Relaxed surfaces of NbOI2 (C2)

Miller indices refer to the conventional cell with roughly a = 15.9 Å, b = 3.9 Å, c = 7.6 Å, beta = 105.2°. A slab's termination, or an adsorbate's site, needn't be the most stable one. Unless it was free, the lattice is the bulk crystal's, which may come from another functional.

A (100) slab (8 I, 4 Nb and 4 O atoms), relaxed in r2SCAN+rVV10:
16
Lattice="3.868 0 0 0 7.4267 0 0 0 26.4685" pbc="T T F"
I 3.766 7.187 7.18
I 3.746 3.478 7.591
O 1.839 1.347 9.489
Nb 3.847 1.307 9.487
O 1.838 5.606 9.499
Nb 3.845 5.647 9.493
I 3.748 3.471 11.399
I 3.761 7.2 11.795
I 1.827 5.162 14.674
I 1.814 1.464 15.07
Nb 1.913 3.628 16.982
O 3.773 3.589 16.979
Nb 1.911 6.715 16.976
O 3.772 6.756 16.97
I 1.812 1.457 18.878
I 1.832 5.175 19.288

A (100) slab (12 I, 6 Nb and 6 O atoms), relaxed in r2SCAN+rVV10 with the first 8 atoms held:
24
Lattice="3.868 0 0 0 7.4267 0 0 0 33.6284" pbc="T T F"
I 1.813 5.165 14.55
I 1.794 1.489 14.947
Nb 1.954 3.646 16.826
O 3.765 3.605 16.832
Nb 1.954 6.732 16.802
O 3.765 6.774 16.796
I 1.794 1.463 18.681
I 1.813 5.214 19.079
I 3.756 7.19 7.072
I 3.738 3.482 7.48
Nb 3.838 1.311 9.378
O 1.829 1.351 9.381
O 1.829 5.608 9.391
Nb 3.836 5.649 9.384
I 3.74 3.474 11.29
I 3.75 7.204 11.685
I 3.75 3.175 21.944
I 3.74 6.904 22.338
O 1.829 1.6 24.248
Nb 3.836 4.729 24.245
O 1.829 4.771 24.238
Nb 3.838 1.641 24.25
I 3.738 6.897 26.148
I 3.756 3.188 26.556
